Relaxed structures from a DFT study of Bi on Ge's site at the intrinsic stacking fault on (111) in Ge (Fd-3m)

They can include metastable forms, forms that only their symmetry keeps from distorting, and reference structures, such as a clean host or a free molecule. Many lattices were held, and may come from another functional. Learned potentials proposed many of the starting structures, and made any amorphous part.

A periodic cell with the fault and a point defect at one site (1 Bi and 191 Ge atoms, charge +1), relaxed in r2SCAN:
192
Lattice="12.0491 -6.9566 0 0 13.9131 0 0 0 26.2725" pbc="T T T"
Ge 6.019 -3.475 2.429
Ge 10.04 -3.478 2.433
Ge 0 0 2.436
Ge 4.016 0 2.434
Ge 8.032 0 2.436
Ge 2.008 3.479 2.433
Ge 6.029 3.481 2.429
Ge 10.04 3.478 2.433
Ge 0 6.95 2.428
Ge 4.016 6.956 2.436
Ge 8.031 6.957 2.433
Ge 2.008 10.434 2.433
Ge 8.027 -4.634 3.238
Ge 2.009 -1.16 3.249
Ge 0 2.32 3.249
Ge 4.022 2.322 3.238
Ge 10.04 5.797 3.248
Ge 0 9.269 3.237
Ge 6.024 -1.158 3.251
Ge 10.041 -1.16 3.251
Ge 8.034 2.319 3.25
Ge 2.008 5.797 3.251
Ge 6.025 5.798 3.25
Ge 4.016 9.275 3.251
Ge 8.018 -4.63 5.692
Ge 2.011 -1.162 5.707
Ge 6.024 -1.158 5.71
Ge 10.039 -1.16 5.71
Ge -0.001 2.323 5.707
Ge 4.03 2.326 5.692
Ge 8.033 2.317 5.709
Ge 2.01 5.796 5.71
Ge 6.024 5.798 5.709
Ge 10.037 5.795 5.707
Ge 0 9.259 5.691
Ge 4.015 9.274 5.71
Ge 10.026 -5.788 6.496
Ge 4.018 -2.32 6.527
Ge 8.031 -2.318 6.526
Ge 2.024 1.168 6.495
Ge 6.026 1.16 6.526
Ge 10.041 1.158 6.526
Ge 0 4.641 6.527
Ge 4.018 4.638 6.526
Ge 8.031 4.636 6.526
Ge 2.008 8.114 6.526
Ge 6.023 8.116 6.526
Ge 0 11.576 6.495
Ge 9.998 -5.773 8.949
Ge 2.049 1.184 8.948
Ge 12.047 4.589 8.948
Ge 8.026 -2.318 8.984
Ge 6.027 1.161 8.984
Ge 10.039 1.153 8.983
Ge -0.001 4.643 8.984
Ge 4.021 4.639 8.984
Ge 8.027 4.634 8.983
Ge 2.007 8.109 8.983
Ge 6.02 8.118 8.984
Ge 4.02 11.59 8.984
Ge 0 0 9.567
Ge 10.04 -3.467 9.807
Ge 4.024 -0.005 9.807
Ge 8.032 -0.001 9.81
Ge 2.009 3.489 9.807
Ge 6.023 3.476 9.815
Ge 10.032 3.471 9.806
Ge 0 6.959 9.815
Ge 4.017 6.956 9.81
Ge 8.024 6.951 9.807
Ge 2.015 10.428 9.807
Ge 6.025 10.433 9.816
Ge 6.021 -3.477 12.291
Ge 10.023 -3.422 12.283
Bi -0.001 0 12.28
Ge 4.074 -0.011 12.284
Ge 8.033 -0.001 12.285
Ge 10.005 3.432 12.282
Ge 2.029 3.534 12.284
Ge 6.03 3.479 12.291
Ge 7.976 6.946 12.283
Ge 0.001 6.954 12.29
Ge 4.018 6.956 12.285
Ge 2.046 10.39 12.282
Ge 4.018 -2.321 13.137
Ge 8.009 -2.3 13.129
Ge 10.033 1.128 13.129
Ge 6.053 1.167 13.129
Ge 0 4.641 13.136
Ge 8.031 4.636 13.136
Ge 4.04 4.657 13.129
Ge 2.015 8.085 13.129
Ge 5.995 8.124 13.129
Ge 9.849 -5.686 13.198
Ge 2.199 1.269 13.198
Ge 0 11.372 13.198
Ge 4.017 -2.319 15.612
Ge 8.029 -2.315 15.605
Ge 6.032 1.16 15.605
Ge 10.04 1.152 15.605
Ge 0.002 4.638 15.612
Ge 4.023 4.642 15.605
Ge 8.034 4.637 15.611
Ge 2.011 8.109 15.605
Ge 6.02 8.117 15.605
Ge 10.018 -5.783 15.656
Ge 2.032 1.173 15.656
Ge 0.001 11.567 15.656
Ge 6.026 -3.479 16.431
Ge 10.038 -3.459 16.446
Ge 0.002 0 16.41
Ge 4.036 -0.005 16.446
Ge 8.034 -0.001 16.433
Ge 2.015 3.498 16.446
Ge 6.027 3.477 16.431
Ge 10.029 3.464 16.446
Ge 0.002 6.957 16.431
Ge 4.019 6.956 16.433
Ge 8.016 6.951 16.446
Ge 2.024 10.421 16.446
Ge 6.026 -3.479 18.888
Ge 10.04 -3.472 18.898
Ge 0.001 0 18.876
Ge 4.025 -0.002 18.899
Ge 8.033 -0.001 18.889
Ge 2.012 3.485 18.899
Ge 6.026 3.478 18.888
Ge 10.037 3.472 18.898
Ge 0.001 6.956 18.887
Ge 4.017 6.956 18.889
Ge 8.026 6.954 18.898
Ge 2.015 10.429 18.899
Ge 8.033 -4.637 19.706
Ge 2.01 -1.16 19.699
Ge 6.031 -1.163 19.71
Ge 10.042 -1.154 19.709
Ge 0.002 2.32 19.699
Ge 4.02 2.319 19.706
Ge 8.03 2.315 19.709
Ge 2.01 5.802 19.71
Ge 6.021 5.794 19.71
Ge 10.042 5.796 19.698
Ge 0.002 9.273 19.706
Ge 4.023 9.272 19.71
Ge 8.033 -4.638 22.163
Ge 2.007 -1.158 22.158
Ge 6.027 -1.161 22.166
Ge 10.041 -1.158 22.165
Ge 0.001 2.316 22.158
Ge 4.018 2.319 22.164
Ge 8.032 2.317 22.165
Ge 2.009 5.799 22.166
Ge 6.023 5.796 22.166
Ge 10.044 5.798 22.157
Ge 0.001 9.275 22.163
Ge 4.019 9.274 22.166
Ge 10.043 -5.797 22.976
Ge 4.016 -2.318 22.974
Ge 8.035 -2.319 22.98
Ge 2.009 1.159 22.977
Ge 6.025 1.158 22.98
Ge 10.042 1.161 22.979
Ge 0.001 4.636 22.974
Ge 4.017 4.637 22.98
Ge 8.036 4.639 22.973
Ge 2.01 8.117 22.98
Ge 6.027 8.115 22.98
Ge 0.001 11.594 22.976
Ge 10.041 -5.798 25.434
Ge 4.014 -2.318 25.431
Ge 8.033 -2.319 25.436
Ge 2.008 1.159 25.435
Ge 6.024 1.159 25.436
Ge 10.041 1.159 25.436
Ge 0 4.635 25.43
Ge 4.016 4.637 25.436
Ge 8.035 4.639 25.43
Ge 2.008 8.116 25.436
Ge 6.025 8.115 25.436
Ge 0 11.595 25.434
Ge 6.022 -3.477 26.245
Ge 10.042 -3.479 26.249
Ge 4.017 0 26.249
Ge 2.008 3.478 26.249
Ge 6.028 3.48 26.245
Ge 10.042 3.479 26.248
Ge 0.001 6.953 26.245
Ge 8.034 6.956 26.249
Ge 2.009 10.435 26.249
Ge 0.001 0 26.251
Ge 8.034 0 26.251
Ge 4.017 6.957 26.251

A periodic cell with the fault and a point defect at one site (1 Bi and 191 Ge atoms, charge +1), relaxed in r2SCAN:
192
Lattice="12.0491 -6.9566 0 0 13.9131 0 0 0 26.2725" pbc="T T T"
Ge 6.017 -3.474 2.422
Ge 10.04 -3.478 2.429
Ge 0 0 2.432
Ge 4.018 0 2.428
Ge 8.033 0 2.431
Ge 2.01 3.479 2.428
Ge 6.033 3.483 2.422
Ge 10.041 3.477 2.428
Ge 0 6.947 2.422
Ge 4.017 6.956 2.432
Ge 8.032 6.957 2.429
Ge 2.009 10.433 2.428
Ge 8.024 -4.633 3.229
Ge 2.01 -1.16 3.245
Ge 6.025 -1.158 3.247
Ge 10.041 -1.161 3.247
Ge 0.001 2.32 3.245
Ge 4.026 2.324 3.228
Ge 8.035 2.319 3.247
Ge 2.01 5.796 3.247
Ge 6.026 5.798 3.247
Ge 10.041 5.797 3.246
Ge 0.001 9.265 3.228
Ge 4.016 9.276 3.247
Ge 8.011 -4.625 5.682
Ge 2.021 -1.166 5.706
Ge 6.027 -1.157 5.706
Ge 10.038 -1.159 5.706
Ge 0 2.333 5.706
Ge 4.039 2.332 5.681
Ge 8.034 2.316 5.706
Ge 2.012 5.798 5.706
Ge 6.023 5.8 5.706
Ge 10.03 5.791 5.706
Ge 0 9.25 5.681
Ge 4.016 9.272 5.706
Ge 10.023 -5.785 6.475
Ge 4.025 -2.323 6.527
Ge 8.032 -2.316 6.528
Ge 2.028 1.171 6.475
Ge 6.028 1.16 6.528
Ge 10.04 1.157 6.528
Ge 0.001 4.648 6.527
Ge 4.019 4.641 6.528
Ge 8.026 4.633 6.527
Ge 2.01 8.114 6.528
Ge 6.022 8.116 6.528
Ge 0.001 11.572 6.475
Ge 9.847 -5.686 8.914
Ge 2.2 1.271 8.914
Ge 0 11.371 8.913
Ge 4.019 -2.321 8.982
Ge 8.008 -2.3 8.986
Ge 10.034 1.129 8.986
Ge 6.052 1.17 8.986
Ge 0 4.641 8.983
Ge 8.03 4.636 8.983
Ge 4.04 4.657 8.986
Ge 2.013 8.085 8.986
Ge 5.995 8.126 8.986
Ge 6.021 -3.477 9.824
Ge 10.021 -3.423 9.829
Bi -0.001 0 9.82
Ge 4.074 -0.009 9.829
Ge 8.032 0 9.823
Ge 10.004 3.433 9.829
Ge 2.029 3.533 9.829
Ge 6.028 3.48 9.824
Ge 7.975 6.948 9.83
Ge 0 6.954 9.823
Ge 4.016 6.956 9.823
Ge 2.045 10.39 9.829
Ge 6.027 -3.479 12.299
Ge 10.04 -3.468 12.305
Ge 4.025 -0.004 12.305
Ge 8.033 0 12.298
Ge 2.01 3.489 12.305
Ge 6.024 3.478 12.299
Ge 10.034 3.473 12.305
Ge 0 6.959 12.299
Ge 4.017 6.957 12.298
Ge 8.025 6.953 12.306
Ge 2.016 10.429 12.305
Ge 0.001 0 12.527
Ge 4.02 -2.322 13.133
Ge 8.028 -2.316 13.132
Ge 6.028 1.161 13.132
Ge 10.039 1.154 13.131
Ge 0 4.643 13.133
Ge 4.02 4.64 13.131
Ge 8.028 4.635 13.134
Ge 2.009 8.11 13.132
Ge 6.019 8.117 13.132
Ge 10.001 -5.774 13.164
Ge 2.047 1.182 13.164
Ge -0.001 11.548 13.164
Ge 10.028 -5.789 15.636
Ge 4.016 -2.319 15.61
Ge 8.031 -2.317 15.608
Ge 2.023 1.168 15.636
Ge 6.028 1.161 15.608
Ge 10.041 1.157 15.607
Ge 0 4.637 15.61
Ge 4.019 4.639 15.607
Ge 8.034 4.638 15.61
Ge 2.009 8.113 15.608
Ge 6.022 8.117 15.608
Ge 0.001 11.578 15.636
Ge 6.025 -3.478 16.429
Ge 10.039 -3.468 16.438
Ge 0.001 0 16.425
Ge 4.027 -0.003 16.438
Ge 8.034 0.001 16.429
Ge 2.012 3.489 16.438
Ge 6.026 3.479 16.429
Ge 10.035 3.472 16.438
Ge 0.001 6.957 16.429
Ge 4.018 6.957 16.429
Ge 8.025 6.954 16.438
Ge 2.017 10.428 16.438
Ge 6.024 -3.479 18.886
Ge 10.04 -3.475 18.892
Ge 0 -0.001 18.882
Ge 4.02 -0.002 18.891
Ge 8.033 -0.001 18.885
Ge 2.009 3.482 18.891
Ge 6.025 3.478 18.885
Ge 10.038 3.475 18.892
Ge 0 6.956 18.885
Ge 4.016 6.956 18.885
Ge 8.028 6.955 18.892
Ge 2.011 10.431 18.891
Ge 8.032 -4.638 19.702
Ge 2.009 -1.16 19.698
Ge 6.028 -1.161 19.704
Ge 10.041 -1.157 19.704
Ge 0 2.319 19.698
Ge 4.017 2.319 19.701
Ge 8.031 2.317 19.703
Ge 2.009 5.8 19.704
Ge 6.022 5.795 19.704
Ge 10.041 5.797 19.698
Ge 0 9.274 19.701
Ge 4.019 9.273 19.704
Ge 8.033 -4.638 22.16
Ge 2.008 -1.16 22.155
Ge 6.026 -1.161 22.16
Ge 10.041 -1.159 22.161
Ge 0 2.317 22.156
Ge 4.017 2.318 22.159
Ge 8.032 2.317 22.16
Ge 2.009 5.798 22.16
Ge 6.023 5.796 22.161
Ge 10.042 5.797 22.156
Ge 0 9.275 22.159
Ge 4.018 9.274 22.161
Ge 10.042 -5.798 22.972
Ge 4.016 -2.318 22.969
Ge 8.035 -2.32 22.975
Ge 2.008 1.159 22.972
Ge 6.024 1.158 22.975
Ge 10.041 1.16 22.975
Ge 0.001 4.636 22.969
Ge 4.016 4.637 22.975
Ge 8.034 4.638 22.969
Ge 2.009 8.117 22.975
Ge 6.026 8.115 22.975
Ge 0.001 11.595 22.972
Ge 10.041 -5.798 25.43
Ge 4.015 -2.318 25.425
Ge 8.033 -2.319 25.432
Ge 2.008 1.159 25.429
Ge 6.025 1.159 25.431
Ge 10.041 1.159 25.432
Ge 0 4.635 25.425
Ge 4.016 4.637 25.432
Ge 8.035 4.638 25.425
Ge 2.009 8.116 25.432
Ge 6.025 8.115 25.432
Ge 0 11.594 25.429
Ge 6.022 -3.477 26.24
Ge 10.043 -3.479 26.244
Ge 0.001 0 26.246
Ge 4.016 -0.001 26.243
Ge 8.034 0 26.246
Ge 2.008 3.478 26.243
Ge 6.029 3.48 26.239
Ge 10.042 3.479 26.243
Ge 0.001 6.952 26.239
Ge 4.017 6.956 26.247
Ge 8.034 6.955 26.244
Ge 2.009 10.436 26.243

A periodic cell with the fault and a point defect at one site (1 Bi and 191 Ge atoms, charge +1), relaxed in r2SCAN:
192
Lattice="12.0491 -6.9566 0 0 13.9131 0 0 0 26.2725" pbc="T T T"
Ge 10.026 -3.47 2.411
Ge 4.018 -0.002 2.428
Ge 8.031 0.002 2.429
Ge 12.046 0 2.429
Ge 2.006 3.482 2.428
Ge 6.037 3.486 2.412
Ge 10.04 3.477 2.429
Ge 4.016 6.956 2.43
Ge 8.031 6.958 2.429
Ge 12.044 6.954 2.428
Ge 2.007 10.419 2.411
Ge 6.022 10.434 2.43
Ge 8.031 -4.637 3.246
Ge 12.032 -4.628 3.217
Ge 6.026 -1.161 3.247
Ge 10.039 -1.159 3.246
Ge 4.031 2.328 3.217
Ge 8.033 2.32 3.247
Ge 2.007 5.8 3.247
Ge 6.025 5.798 3.247
Ge 10.037 5.796 3.247
Ge -0.001 9.275 3.246
Ge 4.015 9.274 3.247
Ge 2.007 12.735 3.217
Ge 12.005 -4.613 5.671
Ge 6.032 -1.165 5.706
Ge 10.037 -1.157 5.706
Ge 4.058 2.343 5.67
Ge 8.034 2.32 5.707
Ge 12.048 2.315 5.706
Ge 2.007 5.807 5.706
Ge 6.026 5.799 5.706
Ge 10.031 5.792 5.706
Ge 4.016 9.271 5.707
Ge 8.029 9.276 5.706
Ge 2.008 12.704 5.671
Ge 2.008 1.159 6.288
Ge 4.028 -2.322 6.527
Ge 8.038 -2.322 6.535
Ge 6.033 1.15 6.527
Ge 10.04 1.16 6.53
Ge 4.012 4.65 6.527
Ge 8.027 4.635 6.535
Ge 12.037 4.634 6.527
Ge 0.002 4.65 6.527
Ge 2.007 8.123 6.535
Ge 6.024 8.116 6.53
Ge 10.031 8.108 6.527
Ge 8.033 -2.319 8.992
Ge 12.009 -2.278 8.985
Bi 2.008 1.159 8.984
Ge 6.081 1.172 8.986
Ge 10.041 1.16 8.986
Ge 8.03 4.636 8.992
Ge 12.032 4.582 8.985
Ge 4.055 4.68 8.985
Ge 2.008 8.116 8.992
Ge 6.025 8.115 8.986
Ge 9.984 8.128 8.985
Ge 4.033 11.538 8.986
Ge 10.036 -3.476 9.835
Ge 8.062 -0.007 9.826
Ge 12.042 0.028 9.826
Ge 6.029 3.481 9.837
Ge 10.02 3.459 9.826
Ge 8.006 6.948 9.826
Ge 4.024 6.985 9.826
Ge 2.008 10.429 9.836
Ge 6.046 10.414 9.826
Ge 4.206 -0.11 9.897
Ge 2.008 3.697 9.898
Ge 11.861 6.848 9.898
Ge 6.03 -3.483 12.303
Ge 10.041 -3.476 12.31
Ge 8.04 -0.001 12.303
Ge 6.027 3.479 12.311
Ge 10.039 3.475 12.303
Ge -0.001 6.963 12.303
Ge 4.019 6.962 12.303
Ge 8.029 6.955 12.303
Ge 2.01 10.434 12.311
Ge 4.043 -0.014 12.354
Ge 2.009 3.508 12.354
Ge 12.026 6.943 12.354
Ge 8.031 -2.318 13.133
Ge 12.035 -2.306 13.149
Ge 2.009 1.159 13.11
Ge 6.043 1.165 13.149
Ge 10.041 1.16 13.134
Ge 8.035 4.639 13.133
Ge 12.046 4.618 13.148
Ge 4.031 4.65 13.149
Ge 2.009 8.113 13.133
Ge 6.025 8.115 13.134
Ge 10.023 8.123 13.148
Ge 4.021 11.575 13.149
Ge 10.036 -5.793 15.619
Ge 8.034 -2.318 15.609
Ge 12.045 -2.314 15.62
Ge 2.011 1.16 15.596
Ge 6.034 1.163 15.62
Ge 10.043 1.16 15.608
Ge 4.025 4.642 15.621
Ge 8.036 4.639 15.609
Ge 2.01 8.115 15.609
Ge 6.026 8.116 15.608
Ge 0.002 11.587 15.62
Ge 4.019 11.587 15.62
Ge 6.031 -3.48 16.432
Ge 10.04 -3.475 16.436
Ge 0.002 0.001 16.421
Ge 4.02 0 16.422
Ge 8.04 -0.001 16.433
Ge 2.011 3.48 16.422
Ge 6.032 3.482 16.437
Ge 10.041 3.477 16.432
Ge 0.002 6.962 16.432
Ge 4.019 6.961 16.433
Ge 8.032 6.956 16.432
Ge 2.011 10.431 16.436
Ge 6.027 -3.479 18.886
Ge 10.041 -3.478 18.889
Ge 0.003 0.001 18.878
Ge 4.015 0.001 18.879
Ge 8.036 -0.001 18.887
Ge 2.009 3.476 18.879
Ge 6.027 3.479 18.89
Ge 10.04 3.477 18.886
Ge 0.001 6.959 18.886
Ge 4.018 6.959 18.887
Ge 8.032 6.956 18.886
Ge 2.009 10.434 18.89
Ge 8.034 -4.638 19.701
Ge 2.01 -1.158 19.698
Ge 6.025 -1.158 19.694
Ge 10.044 -1.159 19.701
Ge 0.002 2.319 19.697
Ge 4.017 2.319 19.698
Ge 8.035 2.318 19.702
Ge 2.01 5.796 19.694
Ge 6.025 5.799 19.702
Ge 10.044 5.799 19.694
Ge 0.001 9.277 19.701
Ge 4.019 9.277 19.702
Ge 8.032 -4.638 22.158
Ge 2.008 -1.158 22.156
Ge 6.022 -1.158 22.151
Ge 10.041 -1.159 22.158
Ge 0.001 2.318 22.156
Ge 4.015 2.318 22.156
Ge 8.033 2.318 22.158
Ge 2.008 5.795 22.151
Ge 6.024 5.798 22.158
Ge 10.043 5.798 22.151
Ge -0.001 9.275 22.158
Ge 4.017 9.276 22.158
Ge 10.042 -5.797 22.969
Ge 4.017 -2.318 22.97
Ge 8.03 -2.316 22.966
Ge 2.008 1.16 22.974
Ge 6.025 1.16 22.97
Ge 10.041 1.16 22.973
Ge 0.001 4.638 22.969
Ge 4.016 4.638 22.97
Ge 8.036 4.64 22.966
Ge 2.009 8.113 22.966
Ge 6.025 8.117 22.973
Ge 0 11.595 22.97
Ge 10.039 -5.797 25.426
Ge 4.015 -2.319 25.427
Ge 8.026 -2.316 25.421
Ge 12.047 -2.319 25.426
Ge 2.007 1.159 25.432
Ge 6.024 1.159 25.427
Ge 10.04 1.159 25.43
Ge 4.015 4.638 25.427
Ge 8.037 4.64 25.422
Ge 12.048 4.637 25.426
Ge 2.007 8.11 25.422
Ge 6.023 8.116 25.43
Ge 6.023 -3.478 26.244
Ge 10.034 -3.475 26.23
Ge 4.017 -0.001 26.243
Ge 8.032 0.001 26.244
Ge 2.007 3.48 26.243
Ge 6.03 3.482 26.231
Ge 10.041 3.479 26.243
Ge -0.001 6.956 26.243
Ge 4.016 6.956 26.244
Ge 8.032 6.957 26.243
Ge 12.046 6.956 26.242
Ge 2.007 10.428 26.23

A periodic cell with the fault and a point defect at one site (1 Bi and 191 Ge atoms, charge +1), relaxed in r2SCAN:
192
Lattice="12.0491 -6.9566 0 0 13.9131 0 0 0 26.2725" pbc="T T T"
Ge 6.027 -3.477 2.434
Ge 10.002 -3.433 2.429
Bi 0 0.003 2.435
Ge 4.073 0.014 2.428
Ge 8.033 0.002 2.432
Ge 10.023 3.426 2.429
Ge 2.047 3.524 2.428
Ge 6.022 3.479 2.434
Ge 0 6.961 2.434
Ge 4.017 6.959 2.432
Ge 7.976 6.97 2.429
Ge 2.026 10.383 2.429
Ge 8.028 -4.633 3.274
Ge 2.198 -1.266 3.341
Ge 6.053 -1.166 3.268
Ge 10.036 -1.128 3.268
Ge 4.021 2.323 3.274
Ge 8.011 2.302 3.268
Ge 0 2.542 3.342
Ge 9.852 5.69 3.342
Ge 2.015 5.829 3.268
Ge 5.998 5.79 3.269
Ge 0 9.273 3.274
Ge 4.039 9.259 3.268
Ge 8.025 -4.632 5.731
Ge 6.028 -1.158 5.729
Ge 10.039 -1.155 5.729
Ge 4.023 2.324 5.731
Ge 8.03 2.317 5.729
Ge 2.01 5.802 5.729
Ge 6.02 5.798 5.729
Ge 0 9.268 5.731
Ge 4.018 9.273 5.729
Ge 2.027 -1.169 5.782
Ge 0 2.342 5.782
Ge 10.022 5.787 5.782
Ge 10.03 -5.789 6.551
Ge 4.039 -2.33 6.572
Ge 8.035 -2.315 6.55
Ge 2.02 1.167 6.551
Ge 6.026 1.158 6.55
Ge 10.038 1.161 6.55
Ge 4.015 4.642 6.55
Ge 8.011 4.626 6.572
Ge 0 4.665 6.572
Ge 2.012 8.118 6.55
Ge 6.023 8.115 6.55
Ge 0 11.583 6.551
Ge 10.038 -5.797 9.008
Ge 4.025 -2.325 9.023
Ge 8.033 -2.319 9.006
Ge 12.048 -2.308 9.023
Ge 2.007 1.16 9.009
Ge 6.023 1.157 9.006
Ge 10.038 1.16 9.006
Ge 4.014 4.638 9.006
Ge 8.022 4.632 9.023
Ge 12.048 4.637 9.008
Ge 2.008 8.117 9.006
Ge 6.023 8.114 9.006
Ge 6.032 -3.483 9.834
Ge 10.04 -3.476 9.827
Ge -0.001 0 9.824
Ge 4.017 -0.001 9.827
Ge 8.032 0 9.826
Ge 2.007 3.48 9.827
Ge 6.016 3.473 9.834
Ge 10.039 3.477 9.827
Ge -0.001 6.966 9.834
Ge 4.016 6.956 9.826
Ge 8.03 6.956 9.827
Ge 2.009 10.434 9.827
Ge 6.028 -3.48 12.306
Ge 10.04 -3.478 12.3
Ge 0 0 12.299
Ge 4.016 0 12.301
Ge 8.033 0 12.3
Ge 2.009 3.478 12.301
Ge 6.021 3.476 12.306
Ge 10.041 3.478 12.301
Ge 0 6.96 12.306
Ge 4.016 6.956 12.3
Ge 8.032 6.957 12.301
Ge 2.008 10.434 12.301
Ge 8.033 -2.319 13.125
Ge 2.007 1.158 13.123
Ge 6.024 1.157 13.125
Ge 10.038 1.159 13.125
Ge -0.001 4.637 13.12
Ge 4.014 4.638 13.125
Ge 8.031 4.637 13.12
Ge 2.009 8.116 13.125
Ge 6.023 8.113 13.125
Ge 10.04 8.115 13.122
Ge -0.001 11.594 13.122
Ge 4.015 11.593 13.12
Ge 10.041 -5.797 15.597
Ge 4.015 -2.319 15.594
Ge 8.033 -2.318 15.599
Ge 2.009 1.159 15.597
Ge 6.025 1.158 15.599
Ge 10.04 1.159 15.598
Ge 0 4.636 15.593
Ge 4.016 4.638 15.598
Ge 8.034 4.638 15.594
Ge 2.009 8.116 15.598
Ge 6.024 8.115 15.598
Ge 0 11.594 15.597
Ge 6.023 -3.477 16.412
Ge 10.042 -3.478 16.415
Ge 0.001 0 16.415
Ge 4.017 0 16.415
Ge 8.034 0 16.418
Ge 2.008 3.479 16.415
Ge 6.027 3.48 16.412
Ge 10.041 3.479 16.415
Ge 0.001 6.954 16.412
Ge 4.017 6.957 16.418
Ge 8.034 6.956 16.415
Ge 2.01 10.435 16.415
Ge 6.02 -3.475 18.866
Ge 10.04 -3.477 18.87
Ge 0 0 18.871
Ge 4.017 0 18.87
Ge 8.032 0 18.873
Ge 2.009 3.48 18.87
Ge 6.029 3.481 18.866
Ge 10.04 3.478 18.869
Ge 0 6.952 18.866
Ge 4.016 6.957 18.873
Ge 8.031 6.957 18.87
Ge 2.009 10.434 18.87
Ge 8.028 -4.634 19.675
Ge 2.009 -1.159 19.683
Ge 6.025 -1.158 19.687
Ge 10.041 -1.159 19.687
Ge 0 2.32 19.683
Ge 4.022 2.323 19.675
Ge 8.033 2.319 19.687
Ge 2.009 5.798 19.687
Ge 6.025 5.798 19.687
Ge 10.04 5.797 19.683
Ge 0 9.27 19.675
Ge 4.016 9.276 19.687
Ge 8.02 -4.629 22.129
Ge 2.012 -1.16 22.141
Ge 6.025 -1.157 22.146
Ge 10.04 -1.158 22.146
Ge 0 2.325 22.141
Ge 4.03 2.328 22.129
Ge 8.034 2.319 22.146
Ge 2.01 5.798 22.145
Ge 6.025 5.8 22.146
Ge 10.038 5.796 22.141
Ge 0 9.261 22.129
Ge 4.016 9.276 22.146
Ge 10.027 -5.787 22.932
Ge 2.023 1.169 22.932
Ge 0.001 11.579 22.932
Ge 4.019 -2.318 22.961
Ge 8.032 -2.316 22.963
Ge 6.026 1.162 22.962
Ge 10.041 1.16 22.963
Ge 0.001 4.642 22.961
Ge 4.018 4.64 22.962
Ge 8.032 4.638 22.961
Ge 2.009 8.116 22.962
Ge 6.024 8.118 22.963
Ge 9.999 -5.771 25.386
Ge 4.025 -2.321 25.419
Ge 8.03 -2.315 25.422
Ge 2.05 1.186 25.385
Ge 6.028 1.163 25.422
Ge 10.041 1.159 25.422
Ge 0 4.649 25.419
Ge 4.019 4.641 25.422
Ge 8.025 4.635 25.42
Ge 2.009 8.115 25.422
Ge 6.022 8.12 25.422
Ge 0 11.549 25.386
Ge 0.001 0.003 26.011
Ge 6.03 -3.478 26.249
Ge 10.045 -3.464 26.241
Ge 4.026 -0.006 26.241
Ge 8.034 0.003 26.246
Ge 2.005 3.493 26.241
Ge 6.021 3.478 26.249
Ge 10.03 3.478 26.241
Ge 0.001 6.964 26.249
Ge 4.017 6.959 26.246
Ge 8.025 6.95 26.241
Ge 2.021 10.435 26.241
